Relaxed point defects in BiTa3O9 (P21/m)

Each is one defect in a periodic cell, named by the atoms that it adds and removes. Nearby atoms may have rearranged, and its site needn't be the most stable one. Unless it was free, the lattice is the bulk crystal's, which may come from another functional.

One interstitial Cu atom (Bi8CuO72Ta24, charge +1), loosely relaxed in r2SCAN:
105
Lattice="-0.3747 7.5453 8.2412 0.3747 7.5453 -8.2412 -10.7862 7.5453 -0.0095" pbc="T T T"
O -8.746 14.706 -7.242
O -0.561 7.977 -6.495
O -5.941 10.884 -6.504
Ta -2.298 7.499 -5.76
Ta -7.683 11.382 -5.773
Ta -2.296 11.374 -5.764
Ta -7.689 15.042 -5.772
O -2.804 9.434 -5.673
O -7.032 13.209 -5.438
Bi -4.961 9.458 -4.629
Bi -10.386 16.989 -4.645
O -3.771 7.265 -4.375
O -9.155 11.605 -4.391
O -3.77 11.604 -4.386
O -9.159 14.808 -4.391
O -1.269 7.83 -3.858
O -6.653 11.043 -3.867
O -1.269 11.033 -3.859
O -6.659 15.38 -3.865
Bi -0.056 5.677 -3.594
Bi -5.454 13.207 -3.585
O -8.787 9.428 -2.818
O -3.383 9.438 -2.803
O -8.791 16.989 -2.815
O -2.232 5.663 -2.569
O -2.235 13.208 -2.575
Ta -2.752 7.596 -2.48
Ta -8.137 11.256 -2.5
Ta -2.726 11.277 -2.473
O -7.631 13.208 -2.547
Ta -8.134 15.163 -2.498
O -4.483 7.116 -1.737
O -9.869 11.745 -1.744
O -4.475 11.751 -1.739
O -9.873 14.667 -1.749
O -4.475 14.662 -1.738
O -9.881 19.297 -1.746
O -1.678 3.387 -1.009
O -7.069 7.934 -1.009
O -1.679 7.935 -1.004
O -7.069 10.929 -1.022
O -1.673 10.933 -0.999
O -7.072 15.483 -1.017
O -7.066 18.478 -1.011
O -4.906 9.43 -0.152
O -4.906 16.982 -0.152
O -10.295 9.434 -0.121
O -10.294 16.975 -0.122
Ta -5.407 3.794 -0.002
Ta -0.036 3.751 -0.007
Ta -5.41 7.529 0.004
Ta -0.039 7.553 -0.003
Ta -5.371 11.27 -0.011
Ta -0.004 11.313 0.007
Ta -5.372 15.142 -0.007
Ta -0.012 15.083 0.011
O -5.909 5.661 0.135
O -0.475 5.66 0.14
O -5.963 13.207 0.08
O -0.488 13.204 0.151
Cu -7.87 13.186 0.313
O -3.737 4.157 1.004
O -3.738 7.164 1.004
O -9.102 11.741 0.992
O -3.749 11.728 1.011
O -9.095 14.671 0.988
O -3.75 14.686 1.014
O -9.119 19.251 0.999
O -6.319 7.983 1.737
O -6.31 10.881 1.746
O -0.932 10.89 1.749
O -6.313 15.529 1.745
O -0.921 3.348 1.751
O -0.921 7.974 1.751
Ta -2.674 7.499 2.477
Ta -8.042 11.339 2.512
Ta -2.672 11.375 2.479
Ta -8.049 15.084 2.512
O -8.58 9.435 2.555
O -3.177 9.437 2.566
O -8.576 16.981 2.559
O -2.028 5.663 2.805
O -7.407 13.21 2.843
O -2.028 13.208 2.808
Bi -5.336 9.419 3.612
Bi -10.765 16.993 3.59
O -4.144 7.268 3.856
O -9.542 11.606 3.853
O -4.143 11.604 3.864
O -9.542 14.808 3.853
O -1.641 7.835 4.381
O -7.044 11.029 4.377
O -1.644 11.036 4.38
O -7.041 15.381 4.381
Bi -0.42 5.674 4.635
Bi -5.83 13.221 4.632
O -3.759 9.433 5.438
O -8.008 13.208 5.668
Ta -3.106 7.596 5.768
Ta -8.515 11.28 5.77
Ta -3.122 11.279 5.756
Ta -8.518 15.139 5.771
O -4.854 11.751 6.507
O -10.259 14.661 6.492
O -2.049 7.935 7.241

One interstitial Cu atom (Bi8CuO72Ta24, charge +3, atomic moments summing to 1.8 μB), loosely relaxed in r2SCAN:
105
Lattice="-0.3747 7.5453 8.2412 0.3747 7.5453 -8.2412 -10.7862 7.5453 -0.0095" pbc="T T T"
O -8.768 14.692 -7.225
O -0.553 7.988 -6.5
O -5.924 10.864 -6.515
Ta -2.305 7.488 -5.79
Ta -7.652 11.348 -5.778
Ta -2.305 11.372 -5.791
O -2.796 9.43 -5.681
Ta -7.747 14.988 -5.725
O -6.985 13.205 -5.468
Bi -10.411 16.976 -4.707
Bi -4.943 9.43 -4.605
O -3.748 7.274 -4.389
O -9.129 11.604 -4.368
O -3.748 11.586 -4.389
O -9.169 14.785 -4.376
O -1.246 7.846 -3.861
O -6.64 11.046 -3.854
O -1.245 11.013 -3.861
O -6.652 15.357 -3.88
Bi -5.433 13.223 -3.65
Bi -0.036 5.639 -3.572
O -8.72 9.431 -2.792
O -3.395 9.43 -2.765
O -8.744 16.976 -2.834
O -2.231 5.655 -2.572
O -2.231 13.205 -2.573
Ta -2.672 7.601 -2.508
Ta -8.129 11.295 -2.509
Ta -2.671 11.26 -2.509
O -7.584 13.198 -2.544
Ta -8.114 15.154 -2.469
O -4.463 7.092 -1.761
O -9.873 11.742 -1.772
O -4.462 11.769 -1.761
O -9.851 14.653 -1.75
O -9.852 19.299 -1.75
O -4.481 14.65 -1.735
O -1.674 3.364 -1.01
O -1.663 7.92 -1.003
O -1.663 10.941 -1.003
O -7.047 15.509 -1.008
O -7.048 18.444 -1.007
O -7.105 7.984 -0.939
O -7.105 10.882 -0.94
O -4.834 16.976 -0.16
O -10.231 9.431 -0.133
O -5.099 9.432 -0.141
Ta -5.279 11.546 -0.051
O -10.297 16.977 -0.15
Ta -0.018 3.773 -0.006
Ta -5.28 7.315 -0.05
Ta -10.763 15.093 -0.009
Ta -5.384 15.15 -0.011
Ta -5.384 18.8 -0.011
Ta -10.765 18.87 -0.008
O -5.957 5.614 0.135
O -0.476 5.653 0.126
O -5.957 13.248 0.134
O -0.475 13.21 0.126
Cu -7.045 9.434 0.346
O -3.74 4.187 0.986
O -3.73 7.161 1.021
O -9.143 11.715 1.018
O -3.729 11.701 1.02
O -9.108 14.709 1.016
O -3.741 14.673 0.986
O -9.108 19.242 1.016
O -6.421 8.037 1.595
O -6.419 10.828 1.596
O -0.927 3.328 1.742
O -6.299 15.542 1.726
O -0.903 7.978 1.758
O -0.903 10.884 1.758
Ta -2.612 7.508 2.517
O -8.546 9.431 2.498
Ta -8.121 11.418 2.518
Ta -2.613 11.353 2.518
Ta -8.027 15.058 2.464
O -3.166 9.43 2.568
O -8.554 16.976 2.581
O -2.031 5.655 2.808
O -7.36 13.201 2.774
O -2.03 13.205 2.808
Bi -10.708 16.977 3.609
Bi -5.303 9.43 3.662
O -4.146 7.278 3.855
O -9.544 11.621 3.866
O -4.146 11.583 3.855
O -9.502 14.802 3.874
O -1.645 7.832 4.376
O -7.027 11.049 4.362
O -1.644 11.028 4.376
O -7.015 15.36 4.387
Bi -5.808 13.182 4.592
Bi -0.41 5.68 4.67
O -3.786 9.43 5.433
O -7.959 13.209 5.698
Ta -8.504 15.113 5.733
Ta -3.119 7.584 5.774
Ta -8.489 11.253 5.774
Ta -3.118 11.276 5.774
O -4.855 11.756 6.506
O -10.248 14.666 6.469
O -2.049 7.952 7.231
Ta -0.39 7.555 8.233

One interstitial Cu atom (Bi8CuO72Ta24, charge -1), loosely relaxed in r2SCAN:
105
Lattice="-0.3747 7.5453 8.2412 0.3747 7.5453 -8.2412 -10.7862 7.5453 -0.0095" pbc="T T T"
Ta -10.4 15.087 -8.243
O -8.764 14.687 -7.21
O -0.55 7.988 -6.499
O -5.936 10.883 -6.515
Ta -2.284 7.492 -5.789
Ta -7.701 11.36 -5.793
Ta -2.284 11.369 -5.79
Ta -7.662 15.04 -5.765
O -2.808 9.431 -5.688
O -7.026 13.184 -5.484
Bi -4.97 9.431 -4.667
Bi -10.332 16.979 -4.663
O -3.766 7.259 -4.405
O -9.155 11.605 -4.421
O -3.765 11.602 -4.406
O -9.207 14.812 -4.398
O -1.273 7.836 -3.877
O -6.657 11.03 -3.887
O -1.273 11.025 -3.876
O -6.759 15.211 -3.863
Bi -0.054 5.672 -3.662
Bi -5.441 13.136 -3.62
O -8.828 9.431 -2.856
O -3.385 9.43 -2.826
O -8.755 16.976 -2.82
O -7.693 13.174 -2.568
O -2.144 5.694 -2.523
Ta -2.702 7.604 -2.494
Ta -8.163 11.256 -2.513
Ta -2.703 11.257 -2.494
O -2.143 13.166 -2.524
Ta -8.216 15.094 -2.444
O -4.465 7.087 -1.815
O -9.889 11.729 -1.751
O -4.465 11.775 -1.815
O -9.947 14.658 -1.756
O -4.47 14.723 -1.779
O -9.948 19.295 -1.756
O -7.046 7.954 -1.089
O -7.045 10.908 -1.089
O -1.709 7.972 -0.984
O -1.709 10.89 -0.985
O -7.116 15.421 -0.986
O -7.117 18.531 -0.985
O -1.671 3.435 -0.945
O -4.881 9.432 -0.184
O -4.921 16.976 -0.163
Ta -5.391 7.53 -0.078
O -10.285 9.431 -0.136
Ta -5.391 11.334 -0.078
O -10.315 16.976 -0.12
O -5.864 5.65 0.039
Ta -10.775 11.32 -0.002
O -5.865 13.212 0.04
Ta -5.415 15.098 -0.006
Ta -5.416 18.855 -0.006
Ta -0.067 7.552 0.053
Ta -0.067 11.308 0.054
O -0.486 5.663 0.154
O -0.486 13.198 0.154
O -3.745 4.159 0.993
O -3.76 7.147 1.006
O -9.138 11.719 1.031
O -3.759 11.714 1.006
O -9.134 14.717 0.977
O -3.746 14.702 0.995
O -9.133 19.234 0.977
O -6.392 7.919 1.576
O -6.393 10.946 1.575
O -0.924 3.327 1.742
O -6.312 15.524 1.726
O -0.941 7.942 1.77
O -0.941 10.919 1.771
Cu -5.217 9.429 2.402
Ta -8.077 15.046 2.448
Ta -2.754 7.499 2.524
O -3.093 9.43 2.539
Ta -8.038 11.366 2.475
Ta -2.755 11.361 2.524
O -8.553 16.976 2.544
O -8.553 9.43 2.588
O -2 5.648 2.773
O -7.402 13.222 2.758
O -2 13.212 2.774
Bi -10.818 16.973 3.543
O -9.582 11.594 3.844
O -9.53 14.802 3.82
O -4.052 7.105 3.932
O -4.053 11.757 3.932
O -1.596 7.813 4.389
O -1.596 11.047 4.389
O -7.134 11.197 4.377
O -7.032 15.378 4.354
Bi -0.427 5.644 4.577
Bi -5.815 13.272 4.622
Bi -5.79 9.431 4.806
O -3.514 9.431 5.524
O -8.068 13.233 5.673
Ta -8.538 15.151 5.726
Ta -3.054 7.554 5.78
Ta -8.591 11.313 5.796
Ta -3.053 11.308 5.78
O -4.845 11.683 6.461
O -10.264 14.677 6.49
O -2.046 7.88 7.296

One interstitial Cu atom (Bi8CuO72Ta24, atomic moments summing to 0.8 μB), loosely relaxed in r2SCAN:
105
Lattice="-0.3747 7.5453 8.2412 0.3747 7.5453 -8.2412 -10.7862 7.5453 -0.0095" pbc="T T T"
Ta -10.396 15.083 -8.236
O -8.75 14.679 -7.226
O -0.545 7.985 -6.481
O -5.947 10.879 -6.527
Ta -2.301 7.498 -5.792
Ta -7.701 11.358 -5.789
Ta -2.301 11.362 -5.793
Ta -7.672 15.04 -5.77
O -2.815 9.43 -5.694
O -7.032 13.186 -5.463
Bi -4.981 9.431 -4.651
Bi -10.365 16.975 -4.691
O -3.769 7.259 -4.405
O -9.16 11.604 -4.411
O -3.769 11.603 -4.405
O -9.189 14.807 -4.39
O -1.278 7.849 -3.875
O -6.658 11.029 -3.88
O -1.277 11.012 -3.875
O -6.73 15.267 -3.87
Bi -0.057 5.654 -3.664
Bi -5.454 13.155 -3.63
O -8.814 9.431 -2.842
O -3.406 9.431 -2.818
O -8.745 16.976 -2.817
O -7.676 13.183 -2.577
O -2.16 5.696 -2.536
Ta -2.702 7.611 -2.497
Ta -8.16 11.259 -2.508
Ta -2.702 11.251 -2.497
O -2.16 13.165 -2.536
Ta -8.231 15.097 -2.457
O -4.468 7.1 -1.796
O -4.468 11.762 -1.796
O -4.469 14.726 -1.779
O -9.886 11.736 -1.748
O -9.944 14.657 -1.742
O -9.943 19.296 -1.743
O -7.048 7.951 -1.072
O -7.048 10.911 -1.072
O -1.706 7.966 -0.988
O -1.706 10.896 -0.989
O -7.084 15.46 -1.041
O -7.084 18.492 -1.04
O -1.672 3.44 -0.933
O -1.672 15.421 -0.933
O -4.912 16.976 -0.177
Ta -5.398 7.5 -0.086
O -10.293 9.431 -0.12
O -4.901 9.431 -0.081
Ta -5.398 11.362 -0.086
O -10.322 16.976 -0.109
Ta -10.771 11.323 0.005
Ta -5.42 15.108 -0.013
Ta -5.42 18.845 -0.012
O -5.892 5.643 0.057
Ta -0.066 7.553 0.058
Ta -0.066 11.309 0.058
O -5.892 13.218 0.058
O -0.49 5.664 0.172
O -0.49 13.198 0.172
O -3.75 4.158 0.985
O -3.76 7.131 1.007
O -9.125 11.728 1.016
O -3.76 11.731 1.006
O -9.133 14.717 0.983
O -3.75 14.703 0.986
O -9.133 19.234 0.982
O -6.374 7.912 1.625
O -6.374 10.95 1.625
O -6.323 15.528 1.714
O -0.919 3.33 1.761
O -0.953 7.954 1.776
O -0.953 10.907 1.776
Cu -5.113 9.431 2.18
Ta -2.75 7.484 2.518
O -3.129 9.431 2.547
Ta -8.046 11.366 2.471
Ta -2.75 11.377 2.518
Ta -8.077 15.047 2.452
O -8.554 9.431 2.57
O -8.565 16.976 2.556
O -2.019 5.647 2.785
O -7.406 13.22 2.778
O -2.019 13.214 2.786
Bi -10.807 16.974 3.555
O -9.534 14.802 3.83
O -4.086 7.172 3.927
O -9.565 11.599 3.851
O -4.086 11.689 3.927
O -1.598 7.797 4.391
O -7.105 11.14 4.371
O -1.597 11.065 4.391
O -7.033 15.377 4.36
Bi -0.433 5.662 4.577
Bi -5.829 13.252 4.612
Bi -5.702 9.431 4.707
O -3.48 9.431 5.519
O -8.05 13.224 5.664
Ta -8.535 15.148 5.732
Ta -3.045 7.545 5.794
Ta -8.604 11.31 5.785
Ta -3.045 11.317 5.794
O -4.844 11.68 6.462
O -10.261 14.671 6.493

One interstitial Cu atom (Bi8CuO72Ta24, charge +2, atomic moments summing to 1 μB), loosely relaxed in r2SCAN:
105
Lattice="-0.3747 7.5453 8.2412 0.3747 7.5453 -8.2412 -10.7862 7.5453 -0.0095" pbc="T T T"
O -8.737 14.704 -7.256
O -0.564 7.974 -6.499
O -5.937 10.889 -6.492
Ta -2.302 7.499 -5.769
Ta -7.679 11.367 -5.765
Ta -2.315 11.374 -5.751
Ta -7.686 15.026 -5.781
O -2.816 9.433 -5.671
O -7.032 13.201 -5.434
Bi -4.958 9.445 -4.614
Bi -10.396 16.968 -4.644
O -3.76 7.265 -4.364
O -9.144 11.61 -4.37
O -3.779 11.598 -4.368
O -9.159 14.819 -4.402
O -1.266 7.831 -3.857
O -6.645 15.383 -3.879
O -6.654 11.025 -3.83
O -1.278 11.04 -3.848
Bi -0.059 5.687 -3.592
Bi -5.447 13.205 -3.585
O -8.753 9.43 -2.797
O -3.378 9.439 -2.779
O -8.802 16.997 -2.817
O -2.228 5.665 -2.564
O -7.65 13.23 -2.568
O -2.24 13.209 -2.572
Ta -2.74 7.596 -2.469
Ta -8.172 11.265 -2.527
Ta -2.726 11.277 -2.457
Ta -8.118 15.187 -2.52
O -9.855 14.66 -1.759
O -4.476 7.124 -1.732
O -9.889 11.747 -1.742
O -4.483 11.773 -1.72
O -4.468 14.671 -1.74
O -9.885 19.29 -1.727
O -1.703 3.383 -0.998
O -7.069 7.94 -1.03
O -1.62 7.911 -1.012
O -1.67 10.922 -0.984
O -7.043 15.514 -1.048
O -7.072 18.487 -0.988
O -7.201 11.207 -0.875
O -4.993 9.478 -0.189
O -10.295 9.429 -0.115
O -10.256 16.957 -0.076
O -4.892 17.014 -0.149
Ta -0.077 3.722 0.006
Ta -5.41 3.816 0.009
Ta -5.422 7.53 -0.004
Ta -5.333 11.306 0.024
Ta -0.004 11.3 0.022
Ta -10.778 15.078 -0.024
Ta -0.009 15.07 0.008
Ta -5.357 15.185 -0.023
O -5.927 5.683 0.142
Cu -7.918 12.91 0.076
O -6.034 13.276 0.095
O -0.443 5.653 0.164
O -0.475 13.194 0.165
O -8.917 14.52 0.87
O -3.749 4.185 1.019
O -3.729 7.216 0.979
O -9.119 11.73 1.02
O -3.756 11.759 1.037
O -3.755 14.682 1.007
O -9.119 19.246 1.018
O -6.316 7.993 1.733
O -6.308 15.546 1.738
O -0.941 3.341 1.757
O -0.872 7.947 1.76
O -6.324 10.924 1.751
O -0.928 10.879 1.765
Ta -2.654 7.502 2.46
Ta -2.656 11.376 2.51
Ta -8.033 15.068 2.483
O -8.593 16.959 2.531
O -8.586 9.425 2.56
O -3.162 9.439 2.561
Ta -8.05 11.309 2.571
O -2.037 5.663 2.805
O -7.427 13.197 2.803
O -2.026 13.213 2.807
Bi -5.322 9.391 3.605
Bi -10.768 16.951 3.58
O -4.138 7.271 3.84
O -9.543 14.814 3.824
O -9.556 11.609 3.874
O -4.143 11.61 3.872
O -1.64 7.84 4.371
O -7.055 11.022 4.388
O -1.656 11.042 4.381
O -7.04 15.354 4.355
Bi -0.425 5.658 4.63
Bi -5.823 13.221 4.621
O -3.766 9.435 5.436
O -8.007 13.201 5.664
Ta -3.093 7.6 5.762
Ta -8.521 11.281 5.793
Ta -3.141 11.282 5.756
Ta -8.518 15.126 5.756
O -4.866 11.773 6.509
O -10.257 14.658 6.482
O -2.041 7.932 7.236
